Relaxed point defects in Sn3F8 (P21/c)

Each is one defect in a periodic cell, named by the atoms that it adds and removes. Nearby atoms may have rearranged, and its site needn't be the most stable one. Unless it was free, the lattice is the bulk crystal's, which may come from another functional.

One interstitial S atom (F64SSn24, charge +4), loosely relaxed in r2SCAN+rVV10:
89
Lattice="0 -10.556 0 10.0887 -5.278 -0.0044 0.026 0 12.3912" pbc="T T T"
Sn 5.073 -10.622 0.037
Sn 5.032 -5.244 0.001
F 1.432 -6.218 0.096
F 8.429 -4.502 0.238
F 4.177 -7.013 0.589
F 3.431 -4.301 0.633
F 4.234 -12.285 0.684
F 8.762 -11.712 0.673
S 1.039 -8.042 0.776
F 3.59 -9.547 0.889
F 9.422 -6.946 1.159
F 0.822 -9.849 1.34
F 6.058 -10.472 1.73
F 0.128 -4.359 1.678
F 5.905 -5.268 1.755
Sn 3.053 -7.834 2.113
Sn 2.588 -2.403 2.08
Sn 7.562 -12.847 2.267
Sn 7.569 -7.616 2.515
F 3.333 -6.01 2.906
F 3.411 -11.124 3.119
F 4.604 -8.479 3.094
F 4.226 -3.289 3.113
F 9.243 -13.738 3.258
F 8.225 -11.054 3.277
F 8.141 -5.748 3.341
F 9.17 -8.315 3.664
F 2.085 -8.114 3.985
Sn 5.035 -5.02 4.133
Sn 9.954 -15.553 4.201
Sn 5.102 -10.578 4.241
Sn 9.958 -10.249 4.244
F 1.776 -2.582 4.341
F 6.748 -13.083 4.489
F 6.813 -7.743 4.699
F 4.188 -6.904 5.407
F 4.206 -12.221 5.558
F 9.169 -12.138 5.646
F 3.64 -9.633 5.631
F 3.502 -4.346 5.593
F 8.504 -14.875 5.69
F 8.543 -9.561 5.95
Sn 2.654 -7.952 6.017
F 9.231 -6.869 6.148
Sn 2.58 -2.657 6.143
Sn 7.629 -13.173 6.284
F 1.016 -8.972 6.356
Sn 7.614 -7.9 6.521
F 1.669 -6.301 6.465
F 1.704 -0.949 6.641
F 1.032 -3.704 6.744
F 6.694 -11.492 6.826
F 6.035 -3.651 6.84
F 6.7 -6.204 7.006
F 6.054 -8.938 7.075
F 3.431 -7.92 7.869
F 3.454 -2.71 7.93
F 8.452 -13.295 8.068
Sn 0.214 -5.561 8.166
Sn 0.262 -0.208 8.175
Sn 5.142 -5.272 8.27
Sn 5.193 -10.815 8.352
F 8.208 -7.909 8.561
F 2.174 -10.019 8.827
F 0.994 -7.45 8.95
F 1.889 -4.752 9.205
F 1.033 -1.983 9.159
F 5.975 -12.6 9.252
F 5.742 -7.291 9.379
F 6.81 -4.711 9.426
F 6.867 -9.808 9.595
Sn 2.611 -8.299 9.962
Sn 2.62 -2.935 10.186
Sn 7.608 -13.403 10.383
Sn 7.214 -8.02 10.446
F 9.543 -11.039 10.505
F 4.213 -5.484 10.643
F 4.122 -10.663 10.72
F 0.272 -9.737 10.66
F 8.868 -6.79 10.761
F 0.88 -3.591 11.473
F 6.631 -11.539 11.649
F 5.78 -8.816 11.743
F 6.605 -6.475 11.755
F 5.953 -3.606 11.789
F 8.295 -9.035 11.871
F 1.616 -1.146 11.896
Sn 9.94 -5.66 12.156
Sn 9.898 -10.299 12.277

One interstitial S atom (F64SSn24, charge -1, atomic moments summing to 0.8 μB), loosely relaxed in r2SCAN+rVV10:
89
Lattice="0 -10.556 0 10.0887 -5.278 -0.0044 0.026 0 12.3912" pbc="T T T"
Sn 0.046 -10.474 0.039
Sn 4.974 -5.3 0.043
F 8.387 -9.464 0.265
F 3.468 -9.641 0.499
F 4.171 -7.051 0.535
F 8.571 -14.671 0.582
F 4.188 -12.337 0.617
F 9.217 -6.869 0.649
F 3.386 -4.354 0.7
S 10.08 -11.817 1.724
F 5.905 -10.424 1.719
F 5.877 -5.145 1.816
F 0.801 -10.283 1.859
Sn 7.573 -7.648 1.974
Sn 7.585 -12.882 2.13
Sn 2.763 -7.919 2.098
Sn 2.482 -2.464 2.211
F 3.473 -11.129 3.034
F 9.172 -8.721 2.95
F 3.53 -6.057 2.99
F 4.503 -8.555 3.14
F 8.473 -6.015 3.084
F 4.183 -3.268 3.169
F 8.981 -13.922 3.338
F 1.548 -4.29 3.323
F 7.861 -11.077 3.468
Sn 9.841 -10.467 3.883
Sn 5.083 -10.389 4.14
Sn 4.971 -5.059 4.14
Sn 10.01 -15.619 4.212
F 6.86 -7.797 4.345
F 1.684 -7.722 4.348
F 6.651 -13.195 4.45
F 1.807 -2.037 4.541
F 3.369 -9.599 5.463
F 8.638 -9.565 5.548
F 9.142 -12.281 5.578
F 4.112 -6.917 5.583
F 9.221 -6.902 5.62
F 3.391 -4.25 5.576
F 8.393 -4.448 5.675
F 4.246 -12.154 5.752
Sn 2.51 -7.932 6.142
Sn 7.561 -13.274 6.22
Sn 7.634 -7.946 6.162
Sn 2.606 -2.557 6.267
F 6.064 -9.011 6.671
F 0.917 -8.941 6.715
F 1.693 -6.198 6.683
F 6.794 -11.548 6.848
F 6.686 -6.316 6.8
F 5.974 -3.705 6.847
F 0.985 -3.556 6.761
F 1.806 -11.438 7.029
F 3.326 -8.118 7.927
F 8.425 -13.448 7.996
F 8.424 -8.136 7.965
Sn 0.119 -5.412 8.135
F 3.416 -2.771 8.066
Sn 5.045 -5.627 8.221
Sn 5.164 -10.837 8.283
Sn 0.099 -0.238 8.334
F 0.906 -7.222 9.134
F 5.907 -12.643 9.2
F 5.726 -7.458 9.176
F 1.814 -4.632 9.159
F 6.813 -10.003 9.326
F 6.699 -4.928 9.262
F 1.635 -9.861 9.389
F 0.869 -2.018 9.359
F 9.525 -9.814 10.23
Sn 7.483 -13.616 10.301
Sn 7.448 -8.126 10.282
Sn 2.463 -8.01 10.306
Sn 2.473 -2.923 10.393
F 4.244 -10.909 10.539
F 4.237 -5.456 10.601
F 9.326 -5.372 10.636
F 9.152 -12.143 11.251
F 1.657 -6.113 11.512
F 5.847 -8.97 11.653
F 6.666 -11.668 11.769
F 0.978 -8.791 11.844
F 5.825 -3.616 11.799
F 1.613 -0.982 11.843
F 6.613 -6.291 11.88
Sn 9.995 -10.545 12.058
F 1.007 -3.587 12.075
Sn 5.067 -10.685 12.34

One interstitial S atom (F64SSn24, charge +1, atomic moments summing to 0.7 μB), loosely relaxed in r2SCAN+rVV10:
89
Lattice="0 -10.556 0 10.0887 -5.278 -0.0044 0.026 0 12.3912" pbc="T T T"
Sn 5.044 -10.52 0.049
Sn 5.039 -5.198 0.012
F 8.937 -12.095 0.44
F 8.34 -9.468 0.417
F 8.552 -14.792 0.572
F 4.122 -12.178 0.641
F 9.106 -6.99 0.612
F 3.42 -4.262 0.599
F 4.185 -6.943 0.708
F 3.532 -9.428 0.882
S 0.9 -7.747 1.747
F 0.659 -4.735 1.662
F 0.785 -10.693 1.812
F 5.917 -10.514 1.824
F 5.845 -5.056 1.82
Sn 7.502 -12.953 2.014
Sn 7.562 -7.674 2.111
Sn 2.537 -2.346 2.091
Sn 3.125 -7.765 2.261
F 8.354 -11.177 2.983
F 3.397 -11.107 3.142
F 3.52 -5.96 3.084
F 8.327 -5.899 3.086
F 4.214 -3.213 3.14
F 9.024 -13.86 3.217
F 4.635 -8.524 3.199
F 9.179 -8.503 3.173
Sn 9.989 -10.331 4.019
Sn 9.942 -15.659 4.168
F 2.14 -7.983 4.242
Sn 5.094 -4.887 4.206
Sn 5.098 -10.621 4.3
F 6.661 -13.006 4.405
F 1.676 -2.428 4.388
F 6.791 -7.674 4.48
F 8.439 -9.619 5.53
F 3.339 -4.347 5.471
F 8.362 -14.924 5.579
F 4.129 -12.267 5.588
F 9.127 -12.209 5.554
F 3.602 -9.664 5.673
F 4.232 -6.898 5.663
F 9.209 -6.898 5.676
Sn 7.558 -13.205 6.185
Sn 2.676 -7.969 6.2
Sn 7.622 -7.939 6.247
Sn 2.49 -2.68 6.177
F 1.033 -8.958 6.602
F 1.704 -6.304 6.687
F 0.905 -3.709 6.716
F 5.959 -3.686 6.711
F 6.655 -11.535 6.808
F 6.039 -8.964 6.836
F 1.701 -0.969 6.809
F 6.797 -6.259 6.954
F 3.352 -2.878 7.941
F 8.375 -13.364 7.979
F 8.459 -8.164 8.027
F 3.408 -8.088 8.039
Sn 0.09 -5.553 8.188
Sn 5.113 -10.759 8.318
Sn 5.139 -5.543 8.287
Sn 0.102 -0.243 8.272
F 1.784 -9.955 9.229
F 0.875 -7.353 9.177
F 0.905 -2.033 9.177
F 5.878 -12.573 9.255
F 5.872 -7.31 9.311
F 1.715 -4.709 9.253
F 6.701 -9.939 9.405
F 6.717 -4.65 9.36
Sn 7.521 -13.4 10.297
Sn 2.459 -8.172 10.29
Sn 2.478 -2.914 10.267
Sn 7.51 -8.135 10.365
F 9.259 -10.706 10.46
F 9.278 -5.589 10.575
F 4.216 -5.462 10.643
F 4.13 -10.583 10.706
F 0.814 -8.982 11.567
F 0.777 -3.537 11.556
F 6.587 -11.545 11.731
F 5.861 -8.804 11.844
F 5.918 -3.525 11.773
F 1.622 -1.049 11.81
F 1.47 -6.291 11.854
F 6.62 -6.264 11.868
Sn 9.993 -10.449 12.289
Sn 10.095 -5.354 12.373

One interstitial S atom (F64SSn24, charge +3, atomic moments summing to 0.8 μB), loosely relaxed in r2SCAN+rVV10:
89
Lattice="0 -10.556 0 10.0887 -5.278 -0.0044 0.026 0 12.3912" pbc="T T T"
Sn 4.977 -10.464 0.051
Sn 5.013 -5.197 0.078
F 8.866 -12.093 0.42
F 8.401 -9.497 0.489
F 9.152 -7.075 0.48
F 8.769 -14.929 0.638
F 3.984 -12.119 0.666
F 3.988 -6.889 0.697
F 3.449 -4.132 0.709
F 3.509 -9.394 0.93
S 0.755 -8.234 1.667
F 0.714 -5.049 1.717
F 1.161 -0.743 1.711
F 5.9 -10.639 1.83
Sn 7.29 -12.577 1.878
F 5.806 -5.169 1.889
Sn 7.657 -7.623 2.06
Sn 2.704 -2.313 2.175
Sn 3.003 -7.71 2.307
F 8.291 -11.039 2.96
F 8.547 -5.845 3
F 9.99 -13.213 3.052
F 3.442 -11.178 3.117
F 9.327 -8.426 3.105
F 3.418 -5.894 3.061
F 4.29 -3.174 3.121
F 4.559 -8.467 3.191
Sn 9.974 -10.272 4.051
F 1.776 -2.421 4.222
F 2.103 -7.801 4.258
Sn 5.109 -5.012 4.265
F 6.694 -12.837 4.36
Sn 10.047 -5.311 4.374
Sn 5.105 -10.504 4.454
F 6.781 -7.465 4.453
F 8.373 -14.813 5.321
F 8.325 -9.538 5.414
F 3.328 -4.325 5.415
F 4.112 -12.214 5.567
F 9.11 -12.145 5.564
F 3.469 -9.613 5.609
F 4.205 -6.852 5.646
F 9.169 -6.862 5.653
Sn 7.538 -13.164 6.146
Sn 2.484 -2.674 6.138
Sn 2.617 -7.897 6.216
Sn 7.524 -7.904 6.227
F 0.975 -8.908 6.535
F 0.854 -3.665 6.545
F 5.952 -3.695 6.583
F 1.627 -0.967 6.641
F 5.921 -8.947 6.688
F 1.685 -6.235 6.725
F 6.628 -11.527 6.849
F 6.767 -6.214 6.965
F 8.322 -13.45 7.933
F 3.34 -2.85 7.893
F 8.368 -8.194 7.981
F 3.398 -8.054 8.012
Sn 0.023 -5.552 8.207
Sn 5.1 -5.518 8.34
Sn 0.097 -0.232 8.34
Sn 5.052 -10.819 8.386
F 0.914 -2.057 9.122
F 1.766 -9.904 9.233
F 0.788 -7.36 9.172
F 1.674 -4.722 9.214
F 5.835 -12.608 9.312
F 5.803 -7.312 9.314
F 6.717 -4.685 9.407
F 6.626 -9.937 9.453
Sn 2.467 -8.062 10.234
Sn 2.491 -2.965 10.23
Sn 7.522 -13.446 10.287
Sn 7.467 -8.126 10.346
F 9.24 -10.626 10.47
F 9.405 -5.459 10.553
F 4.102 -10.563 10.71
F 4.179 -5.392 10.708
F 1.696 -1.164 11.604
F 1.44 -6.362 11.742
F 0.892 -3.595 11.693
F 1.177 -9.113 11.821
F 6.5 -11.593 11.885
F 5.87 -8.788 11.92
F 6.563 -6.29 11.905
F 5.98 -3.554 11.889
Sn 10.025 -10.503 12.299
Sn 0.162 -0.214 12.37

One interstitial Co atom (CoF64Sn24, charge +3, atomic moments summing to 2.1 μB), loosely relaxed in r2SCAN+rVV10:
89
Lattice="0 -10.556 0 10.0887 -5.278 -0.0044 0.026 0 12.3912" pbc="T T T"
F 8.505 -14.788 0.547
F 3.494 -9.515 0.576
F 8.505 -9.445 0.561
F 4.259 -6.892 0.586
F 3.459 -4.419 0.638
F 4.219 -12.188 0.745
F 9.304 -12.202 0.778
F 9.492 -6.751 1.039
Co 2.622 -6.133 1.369
F 0.968 -9.778 1.68
F 0.928 -5.029 1.736
F 5.837 -10.317 1.829
F 5.863 -5.023 1.783
Sn 2.515 -2.35 2.048
Sn 7.608 -12.95 2.131
Sn 7.635 -7.63 2.123
Sn 2.646 -8.667 2.276
F 3.089 -10.554 3.015
F 8.302 -11.124 3.129
F 3.257 -5.824 3.095
F 4.138 -3.154 3.107
F 9.166 -13.818 3.242
F 9.226 -8.519 3.202
F 4.43 -8.431 3.183
F 8.149 -5.843 3.263
F 1.82 -8.092 4.145
Sn 4.969 -4.94 4.146
Sn 9.93 -10.341 4.222
Sn 9.834 -15.674 4.274
Sn 5.171 -10.296 4.323
F 1.734 -2.359 4.312
F 6.684 -13.105 4.404
F 6.742 -7.932 4.383
F 4.101 -12.142 5.52
F 4.053 -6.889 5.5
F 3.357 -4.283 5.508
F 9.095 -12.195 5.6
F 3.486 -9.601 5.567
F 9.121 -6.916 5.649
F 8.385 -14.921 5.688
F 8.422 -9.639 5.662
Sn 2.526 -7.935 6.119
Sn 2.51 -2.592 6.138
Sn 7.513 -13.196 6.213
Sn 7.524 -7.938 6.216
F 0.916 -8.939 6.573
F 1.6 -6.255 6.614
F 5.921 -8.985 6.695
F 0.931 -3.636 6.673
F 6.61 -11.51 6.766
F 6.628 -6.254 6.758
F 5.929 -3.673 6.765
F 1.637 -0.925 6.776
F 3.331 -8.073 7.924
F 3.339 -2.767 7.937
F 8.358 -13.299 8.003
F 8.348 -8.049 8.011
Sn 0.123 -5.521 8.21
Sn 5.092 -10.82 8.317
Sn 5.117 -5.508 8.268
Sn 0.059 -0.305 8.271
F 0.942 -7.329 9.121
F 1.769 -10.03 9.229
F 0.854 -2.092 9.203
F 5.916 -12.592 9.252
F 6.742 -9.974 9.307
F 5.905 -7.307 9.258
F 1.786 -4.717 9.262
F 6.746 -4.675 9.327
Sn 2.536 -8.251 10.137
Sn 7.58 -13.427 10.248
Sn 2.521 -2.914 10.194
Sn 7.526 -8.182 10.281
F 9.369 -10.896 10.563
F 9.301 -5.64 10.595
F 4.282 -5.41 10.621
F 4.26 -10.798 10.67
F 0.81 -8.849 11.523
F 5.886 -8.857 11.737
F 0.926 -3.67 11.719
F 5.902 -3.469 11.738
F 6.813 -11.541 11.845
F 6.823 -6.271 11.814
F 1.661 -0.936 11.982
F 1.647 -6.362 12.097
Sn 10.113 -15.759 12.331
Sn 5.259 -5.227 12.319
Sn 5.195 -10.595 12.386
Sn 10.028 -10.539 12.365

One interstitial Co atom (CoF64Sn24, charge +1, atomic moments summing to 2.1 μB), loosely relaxed in r2SCAN+rVV10:
89
Lattice="0 -10.556 0 10.0887 -5.278 -0.0044 0.026 0 12.3912" pbc="T T T"
F 8.321 -9.523 0.546
F 4.235 -6.881 0.53
F 8.506 -14.839 0.553
F 9.219 -12.232 0.625
F 3.475 -9.56 0.612
F 9.194 -7.006 0.633
F 3.539 -4.355 0.627
F 4.232 -12.22 0.664
Co 2.486 -6.038 1.285
F 5.936 -5.068 1.746
F 0.736 -5.009 1.697
F 0.819 -10.532 1.756
F 5.875 -10.344 1.803
Sn 7.641 -12.994 2.096
Sn 7.566 -7.635 2.098
Sn 2.621 -2.31 2.122
Sn 2.399 -8.405 2.306
F 8.436 -11.187 3.047
F 9.289 -13.831 3.122
F 3.357 -11.049 3.07
F 9.191 -8.528 3.117
F 8.388 -5.869 3.087
F 3.273 -5.645 3.102
F 4.27 -8.528 3.212
F 4.286 -3.103 3.156
Sn 4.971 -4.977 4.1
Sn 9.997 -15.645 4.188
Sn 5.055 -10.34 4.192
Sn 9.995 -10.295 4.158
F 6.788 -12.995 4.397
F 6.732 -7.736 4.394
F 1.744 -2.399 4.386
F 1.751 -7.669 4.462
F 3.403 -9.605 5.541
F 8.385 -9.61 5.527
F 3.402 -4.295 5.546
F 8.437 -14.872 5.559
F 4.135 -12.166 5.643
F 9.189 -12.164 5.624
F 9.155 -6.918 5.598
F 4.176 -6.894 5.682
Sn 7.594 -13.175 6.198
Sn 2.595 -7.916 6.239
Sn 7.551 -7.913 6.188
Sn 2.536 -2.625 6.198
F 5.958 -8.933 6.739
F 0.941 -3.658 6.713
F 6.744 -11.493 6.846
F 0.981 -8.902 6.79
F 6.76 -6.208 6.839
F 6.002 -3.633 6.757
F 1.687 -0.938 6.832
F 1.785 -6.221 6.918
F 8.432 -13.369 7.984
F 3.39 -8.171 8.04
F 8.396 -8.121 7.966
F 3.336 -2.829 8.002
Sn 0.11 -5.556 8.219
Sn 5.141 -5.476 8.234
Sn 0.071 -0.243 8.244
Sn 5.106 -10.824 8.26
F 5.928 -12.586 9.247
F 5.915 -7.276 9.233
F 0.844 -2.044 9.209
F 1.701 -9.986 9.338
F 6.705 -9.942 9.302
F 0.868 -7.324 9.297
F 1.665 -4.681 9.344
F 6.762 -4.646 9.317
Sn 7.576 -13.413 10.272
Sn 2.498 -8.231 10.294
Sn 7.516 -8.163 10.262
Sn 2.444 -2.878 10.301
F 9.186 -10.776 10.509
F 9.285 -5.471 10.539
F 4.241 -10.741 10.621
F 4.301 -5.378 10.565
F 5.88 -8.835 11.704
F 6.799 -6.273 11.74
F 0.753 -3.593 11.686
F 5.958 -3.511 11.73
F 6.72 -11.532 11.8
F 0.904 -8.922 11.795
F 1.589 -1.061 11.773
F 1.524 -6.215 11.904
Sn 9.908 -10.503 12.312
Sn 5.23 -5.255 12.309
Sn 10.079 -5.343 12.347
Sn 5.124 -10.547 12.386

One interstitial Co atom (CoF64Sn24, charge -1, atomic moments summing to 2 μB), loosely relaxed in r2SCAN+rVV10:
89
Lattice="0 -10.556 0 10.0887 -5.278 -0.0044 0.026 0 12.3912" pbc="T T T"
F 8.439 -14.715 0.491
F 4.226 -12.22 0.646
F 3.54 -9.515 0.601
F 8.529 -9.512 0.59
F 9.191 -6.889 0.62
F 3.495 -4.299 0.606
F 9.293 -12.181 0.696
F 4.423 -6.947 0.722
F 6.014 -4.913 1.676
F 5.943 -10.405 1.776
F 0.761 -10.287 1.777
F 0.831 -5.141 1.798
Sn 2.793 -7.71 1.943
Sn 7.318 -13.026 1.997
Sn 7.64 -7.698 2.074
Sn 2.626 -2.409 2.082
Co 0.233 -7.126 2.543
F 8.949 -13.982 2.998
F 8.519 -11.329 3.035
F 8.441 -5.981 3.028
F 3.348 -11.157 3.068
F 4.252 -8.559 3.146
F 9.24 -8.61 3.117
F 4.218 -3.225 3.112
F 3.479 -6.016 3.176
F 1.176 -8.313 3.882
Sn 0.026 -10.357 4.096
F 6.748 -12.967 4.321
Sn 4.929 -10.368 4.256
Sn 10.044 -10.288 4.278
Sn 5.073 -5.111 4.279
F 6.78 -7.642 4.446
F 1.714 -2.459 4.388
F 8.42 -14.878 5.472
F 3.447 -9.681 5.544
F 8.301 -9.639 5.489
F 3.318 -4.365 5.469
F 4.137 -12.278 5.636
F 9.161 -12.188 5.603
F 9.217 -6.985 5.679
F 4.684 -6.559 5.883
Sn 7.553 -13.214 6.127
Sn 2.492 -7.693 6.066
Sn 7.584 -7.916 6.236
Sn 2.51 -2.683 6.196
F 5.956 -3.708 6.614
F 0.871 -3.636 6.721
F 6.695 -11.544 6.788
F 5.984 -8.921 6.798
F 1.736 -0.969 6.841
F 0.88 -8.993 6.872
F 6.962 -6.211 7.053
F 1.972 -5.942 7.489
F 8.338 -13.454 7.924
F 8.415 -8.278 7.997
F 3.352 -8.153 8.026
F 3.297 -2.958 7.986
Sn 0.108 -0.088 8.118
Sn 5.095 -5.604 8.194
Sn 5.112 -10.753 8.253
Sn 0.115 -5.535 8.309
F 5.908 -12.569 9.201
F 0.857 -1.962 9.248
F 1.717 -9.967 9.342
F 6.721 -9.956 9.35
F 5.891 -7.371 9.257
F 6.712 -4.656 9.321
F 0.744 -7.36 9.379
F 1.462 -4.544 9.604
Sn 2.536 -8.153 10.145
Sn 7.54 -13.463 10.214
Sn 7.564 -8.141 10.267
Sn 2.42 -2.759 10.333
F 4.277 -10.721 10.607
F 9.212 -10.7 10.626
F 4.217 -5.5 10.62
F 9.248 -5.401 10.573
F 5.979 -8.859 11.747
F 6.704 -6.246 11.741
F 5.882 -3.514 11.652
F 6.714 -11.58 11.824
F 0.891 -8.826 11.771
F 1.645 -6.214 11.835
F 1.588 -0.95 11.833
F 0.884 -3.461 11.899
Sn 0.054 -5.205 12.341
Sn 5.133 -5.223 12.338
Sn 10.069 -15.759 12.35
Sn 5.141 -10.551 12.381

One interstitial Co atom (CoF64Sn24, charge -3, atomic moments summing to 2.1 μB), loosely relaxed in r2SCAN+rVV10:
89
Lattice="0 -10.556 0 10.0887 -5.278 -0.0044 0.026 0 12.3912" pbc="T T T"
Sn 5.133 -10.512 0.033
Sn 10.009 -10.503 0.117
F 7.197 -4.129 0.202
F 9.058 -13.049 0.479
F 3.573 -9.433 0.547
F 8.548 -8.732 0.458
F 3.627 -4.202 0.562
F 4.381 -12.206 0.725
F 4.375 -6.816 0.711
Co 0.353 -8.982 1.097
F 5.997 -10.181 1.796
Sn 7.481 -13.004 1.965
Sn 2.741 -7.495 1.971
F 5.77 -5.04 1.955
Sn 2.603 -2.377 2.04
F 1.307 -10.246 2.132
Sn 7.586 -7.621 2.125
F 0.988 -4.638 2.136
F 9.65 -6.93 2.314
F 9.042 -14.277 2.736
F 8.968 -11.644 2.846
F 3.553 -11.189 3.052
F 4.21 -8.495 3.09
F 3.412 -5.838 3.118
F 4.18 -3.24 3.191
F 8.577 -9.102 3.267
F 7.851 -5.842 3.601
Sn 9.877 -5.416 4.039
Sn 0.015 -5.077 4.115
Sn 5.03 -10.253 4.158
Sn 5.07 -4.98 4.179
F 1.695 -7.617 4.332
F 6.794 -13.073 4.405
F 1.714 -2.431 4.359
F 6.529 -7.916 4.512
F 3.349 -9.54 5.449
F 9.13 -7.158 5.525
F 4.139 -6.874 5.548
F 9.153 -12.245 5.559
F 4.149 -12.143 5.572
F 3.349 -4.3 5.556
F 8.458 -14.916 5.701
F 8.334 -9.757 5.746
Sn 2.519 -7.838 6.124
Sn 7.585 -13.23 6.222
Sn 7.507 -8.034 6.224
Sn 2.554 -2.592 6.168
F 1.742 -11.433 6.732
F 0.943 -8.835 6.731
F 6.674 -11.546 6.79
F 1.719 -6.157 6.799
F 5.984 -3.68 6.763
F 0.954 -3.538 6.8
F 5.901 -8.99 6.865
F 6.724 -6.315 6.851
F 3.415 -8.009 7.869
F 3.408 -2.719 7.938
F 8.431 -13.376 8.015
F 8.416 -8.157 7.989
Sn 0.112 -0.101 8.222
Sn 5.09 -10.799 8.286
Sn 0.051 -5.419 8.316
Sn 5.097 -5.625 8.377
F 5.966 -12.565 9.087
F 1.768 -9.863 9.164
F 5.926 -7.388 9.196
F 6.754 -9.978 9.32
F 6.795 -4.755 9.3
F 1.726 -4.6 9.271
F 0.816 -7.19 9.358
F 0.819 -1.907 9.367
Sn 7.496 -13.489 10.317
F 9.27 -10.167 10.325
Sn 7.656 -8.209 10.29
F 9.308 -4.943 10.262
Sn 2.489 -7.969 10.418
Sn 2.494 -2.785 10.389
F 4.368 -10.855 10.646
F 4.391 -5.66 10.67
F 5.453 -3.438 11.174
F 1.084 -8.941 11.616
F 5.993 -8.885 11.669
F 1.832 -6.37 11.838
F 6.699 -6.406 11.805
F 1.061 -3.545 11.811
F 1.799 -1.032 11.784
F 6.797 -11.52 11.971
Sn 9.863 -5.867 12.143
Sn 5.333 -5.09 12.371

One interstitial Co atom (CoF64Sn24, charge -2, atomic moments summing to 2.9 μB), loosely relaxed in r2SCAN+rVV10:
89
Lattice="0 -10.556 0 10.0887 -5.278 -0.0044 0.026 0 12.3912" pbc="T T T"
Sn 5.162 -10.657 0.119
Sn 0.043 -10.209 0.068
F 3.18 -4.532 0.399
F 3.557 -9.62 0.627
F 8.609 -9.326 0.614
F 9.243 -6.679 0.611
F 8.112 -14.782 0.758
F 4.247 -12.31 0.776
F 4.342 -7.091 0.808
F 9.179 -12.368 1.027
F 5.625 -4.926 1.772
F 5.937 -10.347 1.912
Sn 2.635 -7.769 2.04
Sn 7.737 -7.624 1.952
F 0.81 -4.838 1.988
Sn 7.531 -13.097 2.148
F 0.852 -10.57 2.06
Sn 2.467 -2.288 2.195
F 3.443 -11.166 3.104
F 4.231 -8.555 3.132
F 3.322 -5.94 3.05
F 8.358 -11.162 3.197
F 9.236 -8.454 3.202
F 8.379 -5.891 3.171
F 4.065 -3.283 3.198
F 9.169 -13.896 3.253
Sn 10.032 -10.325 4.084
Sn 4.938 -5.051 4.086
Sn 10.031 -15.65 4.188
Sn 5.055 -10.305 4.189
F 1.652 -7.813 4.246
F 6.727 -7.83 4.392
F 1.744 -2.381 4.494
F 6.671 -13.06 4.575
F 3.263 -9.657 5.366
F 4.131 -6.972 5.464
F 8.423 -9.683 5.603
F 8.352 -4.443 5.646
F 3.423 -4.29 5.592
F 9.188 -12.311 5.701
F 4.164 -12.167 5.702
F 9.168 -6.98 5.68
Sn 2.492 -7.93 6.043
Sn 7.567 -7.997 6.172
Sn 7.606 -13.281 6.295
Sn 2.568 -2.619 6.301
F 1.75 -6.203 6.564
F 5.997 -9.058 6.727
F 0.934 -8.875 6.781
F 6.667 -6.309 6.763
F 5.982 -3.701 6.885
F 0.998 -3.611 6.9
F 6.818 -11.561 6.958
F 1.792 -11.47 6.985
F 3.546 -8.368 7.66
F 8.364 -8.175 7.996
F 8.39 -13.54 8.105
F 3.454 -2.861 8.052
Sn 5.064 -5.585 8.154
Sn 5.189 -10.91 8.293
Sn 0.039 -0.178 8.389
Sn 0.272 -5.653 8.605
F 5.822 -7.404 9.043
F 2.024 -6.939 9.051
F 5.996 -12.662 9.251
F 6.742 -9.975 9.348
F 6.682 -4.857 9.282
F 1.578 -9.701 9.419
F 0.867 -1.906 9.361
F 1.645 -4.496 9.746
Sn 3.249 -8.349 9.978
F 9.853 -12.52 10.181
Sn 7.615 -8.161 10.23
Sn 7.449 -13.712 10.403
F 9.173 -9.843 10.361
F 9.265 -5.383 10.527
F 4.206 -5.866 10.587
Sn 2.476 -2.584 10.553
F 4.417 -11.003 10.719
F 5.549 -3.645 11.561
F 2.218 -7.516 11.679
F 1.703 -11.358 11.798
F 6.024 -9.001 11.805
F 6.623 -6.213 11.89
F 6.786 -11.71 12.026
Co 0.323 -7.661 11.985
F 0.945 -3.139 11.999
Sn 0.219 -5.012 12.339
Sn 4.937 -5.362 12.368
